Relaxed structures from a DFT study of Si on C's site at the Si core of the Lomer edge dislocation in SiC (F-43m)

They can include metastable forms and reference structures, such as a clean host or a free molecule. Learned potentials proposed many of the starting structures, and made any amorphous part.

The defect in the perfect supercell (C287Si289), relaxed in r2SCAN:
576
Lattice="16.0065 -15.0911 0 16.0065 15.0911 0 0 0 12.3218" pbc="T T T"
C 16.013 -13.2 0.001
Si 17.79 -12.574 0.001
C 12.449 -10.683 0.001
C 17.785 -10.689 0
Si 14.229 -10.057 0
Si 19.562 -10.063 0
C 8.891 -8.17 0
C 14.226 -8.172 0
C 19.558 -8.177 0.001
Si 21.336 -7.552 0
Si 10.67 -7.544 0
Si 16.005 -7.545 0
C 10.67 -5.658 0
C 16.002 -5.66 0
C 21.332 -5.663 0.002
Si 7.115 -5.029 0
Si 12.448 -5.031 0
Si 17.779 -5.031 0
Si 23.11 -5.037 0.005
C 7.116 -3.143 0
C 12.447 -3.146 0
C 17.775 -3.145 0
C 23.046 -3.143 0.039
C 28.531 -3.145 0.04
Si 3.565 -2.514 0
Si 8.894 -2.516 0
Si 14.225 -2.517 0
Si 19.551 -2.515 0.002
C 3.562 -0.628 0.001
C 8.894 -0.631 0
C 14.227 -0.632 0
C 19.558 -0.628 0
C 24.873 -0.558 0.039
C 30.251 -0.622 0.002
Si 0.013 0.005 0.002
Si 5.339 -0.001 0
Si 10.672 -0.004 0
Si 16.004 -0.001 -0.001
Si 21.336 0.004 0.002
Si 26.68 0.012 0.005
C 5.337 1.884 0
C 10.672 1.881 0
C 16.006 1.885 0
C 21.339 1.891 0
C 26.677 1.898 0.002
Si 7.115 2.509 0.001
Si 12.452 2.507 0
Si 17.783 2.516 -0.001
Si 23.116 2.527 0.002
Si 28.459 2.524 0
C 7.113 4.393 0.001
C 12.453 4.391 0.002
C 17.785 4.402 -0.001
C 23.117 4.411 0
Si 8.893 5.016 0.002
Si 14.229 5.026 0
Si 19.562 5.033 -0.001
Si 24.897 5.036 0
C 8.892 6.899 0.002
C 14.231 6.913 0.001
C 19.563 6.919 -0.001
Si 10.687 7.497 0.023
Si 16.008 7.545 0
Si 21.341 7.55 0
C 10.697 9.362 0.04
C 16.011 9.432 0.001
C 21.343 9.435 0
Si 12.462 10.052 0.004
Si 17.79 10.062 0
C 17.796 11.948 0.002
Si 14.279 12.578 0.023
Si 24.772 -2.425 0.209
Si 15.119 -12.575 1.54
C 15.117 -10.689 1.54
C 20.454 -10.69 1.54
Si 11.559 -10.056 1.541
Si 16.895 -10.061 1.54
C 11.559 -8.172 1.541
C 16.892 -8.175 1.541
C 22.23 -8.176 1.54
Si 8.002 -7.542 1.54
Si 13.337 -7.545 1.54
Si 18.67 -7.547 1.541
C 8.003 -5.657 1.54
C 13.336 -5.66 1.54
C 18.666 -5.661 1.542
C 24.009 -5.661 1.541
Si 9.781 -5.03 1.54
Si 15.113 -5.032 1.54
Si 20.442 -5.031 1.543
Si 25.788 -5.038 1.547
C 4.452 -3.142 1.541
C 9.782 -3.145 1.54
C 15.111 -3.146 1.54
Si 6.229 -2.515 1.54
Si 11.559 -2.517 1.54
Si 16.887 -2.516 1.54
Si 27.574 -2.512 1.547
C 0.899 -0.627 1.543
C 6.228 -0.629 1.541
C 11.56 -0.632 1.54
C 16.891 -0.63 1.54
C 22.218 -0.62 1.549
C 27.568 -0.627 1.541
Si 2.675 0.002 1.542
Si 8.006 -0.002 1.541
Si 13.338 -0.004 1.54
Si 18.668 0.002 1.54
Si 29.35 0.002 1.54
C 2.672 1.888 1.541
C 8.005 1.882 1.541
C 13.34 1.88 1.54
C 18.671 1.888 1.54
C 29.346 1.888 1.54
Si 4.449 2.515 1.541
Si 9.784 2.508 1.542
Si 15.117 2.512 1.54
Si 20.449 2.52 1.54
Si 25.785 2.526 1.543
C 9.784 4.392 1.543
C 15.119 4.399 1.54
C 20.451 4.406 1.54
C 25.786 4.409 1.542
Si 6.225 5.028 1.54
Si 11.568 5.01 1.548
Si 16.896 5.03 1.54
Si 22.228 5.038 1.54
C 16.898 6.916 1.54
C 22.23 6.923 1.54
Si 8.004 7.54 1.54
Si 13.345 7.537 1.545
Si 18.675 7.547 1.54
C 13.348 9.426 1.545
C 18.678 9.433 1.54
Si 15.128 10.059 1.545
Si 20.455 10.063 1.54
Si 16.917 12.577 1.548
C 20.418 -3.144 1.554
C 25.788 -3.144 1.61
Si 22.182 -2.511 1.565
Si 23.989 0.045 1.565
C 23.997 1.919 1.554
C 11.573 6.886 1.556
C 15.151 11.946 1.556
C 16.008 -13.204 3.08
Si 17.787 -12.575 3.081
C 12.448 -10.689 3.081
C 17.785 -10.689 3.08
Si 14.227 -10.061 3.081
Si 19.564 -10.061 3.08
C 8.891 -8.17 3.081
C 14.225 -8.175 3.081
C 19.562 -8.175 3.08
Si 10.669 -7.544 3.081
Si 16.003 -7.547 3.081
Si 21.341 -7.546 3.08
C 10.669 -5.659 3.08
C 16.001 -5.661 3.081
C 21.338 -5.658 3.081
Si 7.115 -5.028 3.08
Si 12.447 -5.031 3.08
Si 17.777 -5.031 3.081
Si 23.117 -5.028 3.082
C 7.117 -3.143 3.08
C 12.446 -3.146 3.08
C 17.768 -3.145 3.084
C 23.109 -3.14 3.087
C 28.465 -3.146 3.083
Si 3.567 -2.514 3.083
Si 8.894 -2.516 3.08
Si 14.223 -2.518 3.08
Si 19.54 -2.513 3.087
Si 24.894 -2.512 3.114
C 3.563 -0.628 3.081
C 8.895 -0.631 3.081
C 14.226 -0.633 3.08
C 19.552 -0.626 3.083
C 24.891 -0.619 3.087
C 30.238 -0.629 3.081
Si 0.005 0 3.081
Si 5.34 0.001 3.081
Si 10.672 -0.004 3.081
Si 16.003 -0.001 3.08
Si 21.328 0.009 3.085
Si 26.674 0.003 3.082
C 5.338 1.887 3.081
C 10.674 1.881 3.081
C 16.005 1.884 3.08
C 21.334 1.895 3.083
C 26.675 1.89 3.081
Si 7.117 2.514 3.081
Si 12.453 2.505 3.083
Si 17.782 2.516 3.079
Si 23.11 2.536 3.087
Si 28.455 2.516 3.08
C 7.116 4.4 3.081
C 12.456 4.387 3.085
C 17.785 4.402 3.079
C 23.114 4.417 3.084
Si 8.895 5.026 3.081
Si 14.232 5.024 3.082
Si 19.562 5.034 3.08
Si 24.896 5.037 3.081
C 8.895 6.913 3.081
C 14.234 6.911 3.083
C 19.564 6.919 3.079
Si 10.677 7.536 3.083
Si 16.011 7.543 3.082
Si 21.341 7.551 3.08
C 10.676 9.425 3.083
C 16.015 9.429 3.083
C 21.344 9.436 3.08
Si 12.455 10.057 3.082
Si 17.792 10.061 3.082
C 17.8 11.947 3.085
Si 14.239 12.575 3.083
Si 15.118 -12.576 4.621
C 15.116 -10.69 4.621
C 20.454 -10.689 4.621
Si 11.558 -10.059 4.621
Si 16.895 -10.061 4.621
C 11.558 -8.174 4.621
C 16.894 -8.175 4.621
C 22.232 -8.174 4.621
Si 8.001 -7.541 4.621
Si 13.336 -7.546 4.621
Si 18.672 -7.546 4.621
C 8.003 -5.656 4.621
C 13.335 -5.661 4.621
C 18.669 -5.659 4.621
C 24.01 -5.659 4.621
Si 9.781 -5.029 4.621
Si 15.112 -5.032 4.621
Si 20.447 -5.029 4.621
Si 25.791 -5.034 4.621
C 4.456 -3.143 4.621
C 9.782 -3.145 4.621
C 15.107 -3.146 4.621
C 20.438 -3.142 4.621
C 25.79 -3.146 4.621
Si 6.231 -2.514 4.621
Si 11.559 -2.518 4.621
Si 16.881 -2.516 4.621
Si 22.216 -2.51 4.621
Si 27.571 -2.517 4.621
C 0.894 -0.629 4.621
C 6.229 -0.628 4.621
C 11.561 -0.633 4.621
C 16.888 -0.629 4.621
C 22.221 -0.622 4.621
C 27.566 -0.629 4.621
Si 2.672 0.001 4.621
Si 8.007 -0.001 4.621
Si 13.339 -0.006 4.621
Si 18.664 0.004 4.621
Si 23.999 0.012 4.621
Si 29.347 0 4.621
C 2.67 1.887 4.621
C 8.006 1.885 4.621
C 13.342 1.877 4.621
C 18.668 1.89 4.621
C 24.002 1.899 4.621
C 29.345 1.886 4.621
Si 4.449 2.516 4.621
Si 9.784 2.511 4.621
Si 15.118 2.511 4.621
Si 20.445 2.523 4.621
Si 25.784 2.52 4.621
C 9.785 4.398 4.621
C 15.121 4.397 4.621
C 20.449 4.408 4.621
C 25.785 4.406 4.621
Si 6.226 5.03 4.621
Si 11.565 5.022 4.621
Si 16.898 5.029 4.621
Si 22.225 5.044 4.621
C 11.566 6.908 4.621
C 16.9 6.915 4.621
C 22.228 6.927 4.621
Si 8.005 7.544 4.621
Si 13.344 7.541 4.621
Si 18.677 7.546 4.621
C 13.345 9.428 4.621
C 18.68 9.432 4.621
Si 15.124 10.058 4.621
Si 20.457 10.063 4.621
C 15.127 11.945 4.621
Si 16.906 12.576 4.621
Si 24.894 -2.512 6.127
C 16.008 -13.204 6.161
Si 17.787 -12.575 6.161
C 12.448 -10.689 6.161
C 17.785 -10.689 6.161
Si 14.227 -10.061 6.161
Si 19.564 -10.061 6.161
C 8.891 -8.17 6.16
C 14.225 -8.175 6.161
C 19.562 -8.175 6.161
Si 10.669 -7.544 6.161
Si 16.003 -7.547 6.16
Si 21.341 -7.546 6.161
C 10.669 -5.659 6.161
C 16.001 -5.661 6.16
C 21.338 -5.658 6.161
Si 7.115 -5.028 6.161
Si 12.447 -5.031 6.161
Si 17.777 -5.031 6.16
Si 23.117 -5.028 6.159
C 7.117 -3.143 6.161
C 12.446 -3.146 6.161
C 17.768 -3.145 6.157
C 23.109 -3.14 6.154
C 28.465 -3.146 6.158
Si 3.567 -2.514 6.159
Si 8.894 -2.516 6.161
Si 14.223 -2.518 6.162
Si 19.54 -2.513 6.154
C 3.563 -0.628 6.16
C 8.895 -0.631 6.161
C 14.226 -0.633 6.162
C 19.552 -0.626 6.158
C 24.891 -0.619 6.154
C 30.238 -0.629 6.161
Si 0.005 0 6.16
Si 5.34 0.001 6.16
Si 10.672 -0.004 6.16
Si 16.003 -0.001 6.162
Si 21.328 0.009 6.156
Si 26.674 0.003 6.16
C 5.338 1.887 6.16
C 10.674 1.881 6.16
C 16.005 1.884 6.162
C 21.334 1.895 6.158
C 26.675 1.89 6.161
Si 7.117 2.514 6.16
Si 12.453 2.505 6.159
Si 17.782 2.516 6.162
Si 23.11 2.536 6.154
Si 28.455 2.516 6.161
C 7.116 4.4 6.161
C 12.456 4.388 6.156
C 17.785 4.402 6.162
C 23.114 4.417 6.157
Si 8.895 5.026 6.16
Si 14.232 5.024 6.16
Si 19.562 5.034 6.162
Si 24.896 5.037 6.16
C 8.895 6.913 6.16
C 14.234 6.911 6.159
C 19.564 6.919 6.162
Si 10.677 7.536 6.158
Si 16.011 7.543 6.16
Si 21.341 7.551 6.162
C 10.676 9.425 6.158
C 16.015 9.429 6.159
C 21.344 9.436 6.162
Si 12.455 10.057 6.16
Si 17.792 10.061 6.16
C 17.8 11.947 6.156
Si 14.239 12.575 6.158
C 25.788 -3.144 7.631
Si 15.119 -12.575 7.701
C 15.117 -10.689 7.701
C 20.454 -10.69 7.701
Si 11.559 -10.056 7.7
Si 16.895 -10.061 7.701
C 11.559 -8.172 7.7
C 16.892 -8.175 7.7
C 22.23 -8.176 7.701
Si 8.002 -7.542 7.701
Si 13.337 -7.545 7.701
Si 18.67 -7.547 7.7
C 8.003 -5.657 7.701
C 13.336 -5.66 7.701
C 18.666 -5.661 7.7
C 24.009 -5.661 7.7
Si 9.781 -5.03 7.701
Si 15.113 -5.032 7.701
Si 20.442 -5.031 7.698
Si 25.788 -5.038 7.694
C 4.452 -3.142 7.701
C 9.782 -3.145 7.701
C 15.111 -3.146 7.701
C 20.418 -3.144 7.687
Si 6.229 -2.515 7.701
Si 11.559 -2.517 7.701
Si 16.887 -2.516 7.701
Si 22.182 -2.511 7.676
Si 27.574 -2.512 7.694
C 0.899 -0.627 7.699
C 6.228 -0.629 7.701
C 11.56 -0.632 7.701
C 16.891 -0.63 7.702
C 22.218 -0.62 7.692
C 27.568 -0.627 7.701
Si 2.675 0.002 7.7
Si 8.006 -0.002 7.7
Si 13.338 -0.004 7.701
Si 18.668 0.002 7.701
Si 23.989 0.045 7.676
Si 29.35 0.002 7.701
C 2.672 1.888 7.7
C 8.005 1.882 7.7
C 13.34 1.88 7.701
C 18.671 1.888 7.702
C 23.997 1.919 7.687
C 29.346 1.888 7.701
Si 4.449 2.515 7.701
Si 9.784 2.508 7.7
Si 15.117 2.512 7.702
Si 20.449 2.52 7.701
Si 25.785 2.526 7.698
C 9.784 4.392 7.699
C 15.119 4.399 7.701
C 20.451 4.406 7.702
C 25.786 4.409 7.7
Si 6.225 5.028 7.701
Si 11.567 5.01 7.693
Si 16.896 5.03 7.702
Si 22.228 5.038 7.701
C 11.573 6.886 7.685
C 16.898 6.916 7.702
C 22.23 6.923 7.702
Si 8.004 7.54 7.701
Si 13.345 7.537 7.697
Si 18.675 7.547 7.702
C 13.348 9.426 7.696
C 18.678 9.433 7.701
Si 15.128 10.059 7.697
Si 20.455 10.063 7.701
C 15.151 11.946 7.685
Si 16.917 12.577 7.693
Si 24.772 -2.425 9.033
C 16.013 -13.2 9.241
Si 17.79 -12.574 9.241
C 12.449 -10.683 9.241
C 17.785 -10.688 9.241
Si 14.229 -10.057 9.241
Si 19.562 -10.063 9.241
C 8.891 -8.17 9.241
C 14.226 -8.172 9.241
C 19.558 -8.177 9.24
Si 21.335 -7.552 9.241
Si 10.67 -7.544 9.241
Si 16.005 -7.545 9.241
C 10.67 -5.658 9.241
C 16.002 -5.66 9.241
C 21.332 -5.663 9.24
Si 7.115 -5.029 9.241
Si 12.448 -5.031 9.241
Si 17.779 -5.031 9.241
Si 23.11 -5.037 9.236
C 7.116 -3.143 9.241
C 12.447 -3.146 9.241
C 17.775 -3.145 9.241
C 23.046 -3.143 9.202
C 28.531 -3.145 9.202
Si 3.565 -2.514 9.241
Si 8.894 -2.516 9.241
Si 14.225 -2.517 9.242
Si 19.551 -2.515 9.24
C 3.562 -0.628 9.241
C 8.894 -0.631 9.241
C 14.227 -0.632 9.242
C 19.558 -0.628 9.241
C 24.873 -0.558 9.202
C 30.251 -0.622 9.239
Si 0.013 0.005 9.239
Si 5.339 -0.001 9.241
Si 10.672 -0.004 9.241
Si 16.004 -0.001 9.242
Si 21.336 0.004 9.239
Si 26.68 0.012 9.236
C 5.337 1.884 9.241
C 10.672 1.881 9.241
C 16.006 1.885 9.242
C 21.339 1.891 9.241
C 26.677 1.898 9.24
Si 7.115 2.509 9.241
Si 12.452 2.507 9.241
Si 17.783 2.516 9.242
Si 23.116 2.527 9.24
Si 28.459 2.524 9.241
C 7.113 4.393 9.241
C 12.453 4.391 9.24
C 17.785 4.402 9.242
C 23.117 4.411 9.241
Si 8.893 5.016 9.239
Si 14.229 5.026 9.241
Si 19.562 5.033 9.242
Si 24.897 5.036 9.241
C 8.892 6.899 9.239
C 14.231 6.913 9.241
C 19.563 6.919 9.242
Si 10.687 7.497 9.218
Si 16.008 7.545 9.241
Si 21.341 7.55 9.242
C 10.697 9.362 9.202
C 16.011 9.432 9.241
C 21.343 9.435 9.242
Si 12.462 10.052 9.238
Si 17.79 10.062 9.241
C 17.796 11.948 9.24
Si 14.279 12.578 9.218
Si 15.13 -12.56 10.782
C 15.123 -10.679 10.782
C 20.447 -10.699 10.781
Si 11.559 -10.056 10.782
Si 16.899 -10.056 10.781
C 11.559 -8.172 10.781
C 16.895 -8.172 10.781
C 22.211 -8.203 10.782
Si 8.002 -7.542 10.781
Si 13.337 -7.544 10.781
Si 18.672 -7.545 10.781
C 8.003 -5.657 10.781
C 13.336 -5.659 10.781
C 18.669 -5.659 10.782
C 23.962 -5.728 10.782
Si 25.789 -5.296 10.782
Si 9.781 -5.03 10.781
Si 15.114 -5.031 10.782
Si 20.446 -5.031 10.782
C 4.451 -3.143 10.781
C 9.782 -3.145 10.781
C 15.112 -3.146 10.782
C 20.439 -3.144 10.782
Si 25.791 -3.144 10.782
Si 6.228 -2.515 10.781
Si 11.559 -2.517 10.781
Si 16.889 -2.516 10.782
Si 22.215 -2.51 10.782
Si 27.818 -2.427 10.782
C 0.898 -0.627 10.781
C 6.227 -0.63 10.781
C 11.56 -0.632 10.781
C 16.892 -0.63 10.782
C 22.226 -0.625 10.782
C 27.616 -0.56 10.782
Si 2.674 0 10.782
Si 8.005 -0.003 10.781
Si 13.338 -0.004 10.782
Si 18.67 0.001 10.782
Si 24 0.014 10.782
Si 29.38 0.042 10.782
C 2.669 1.885 10.781
C 8.004 1.882 10.781
C 13.34 1.881 10.782
C 18.672 1.887 10.782
C 24.005 1.899 10.782
C 29.364 1.916 10.782
Si 4.446 2.51 10.781
Si 9.783 2.507 10.782
Si 15.117 2.513 10.782
Si 20.45 2.518 10.782
Si 25.787 2.522 10.782
C 9.783 4.391 10.782
C 15.118 4.399 10.782
C 20.451 4.405 10.782
C 25.787 4.408 10.782
Si 6.216 5.013 10.781
Si 11.564 5.015 10.782
Si 16.896 5.03 10.782
Si 22.229 5.037 10.782
C 11.565 6.898 10.782
C 16.897 6.917 10.782
C 22.23 6.922 10.781
Si 7.976 7.498 10.782
Si 13.341 7.539 10.782
Si 18.675 7.547 10.782
C 13.344 9.428 10.782
C 18.677 9.433 10.782
Si 15.124 10.061 10.782
Si 20.455 10.063 10.782
C 15.137 11.949 10.782
Si 16.911 12.578 10.782
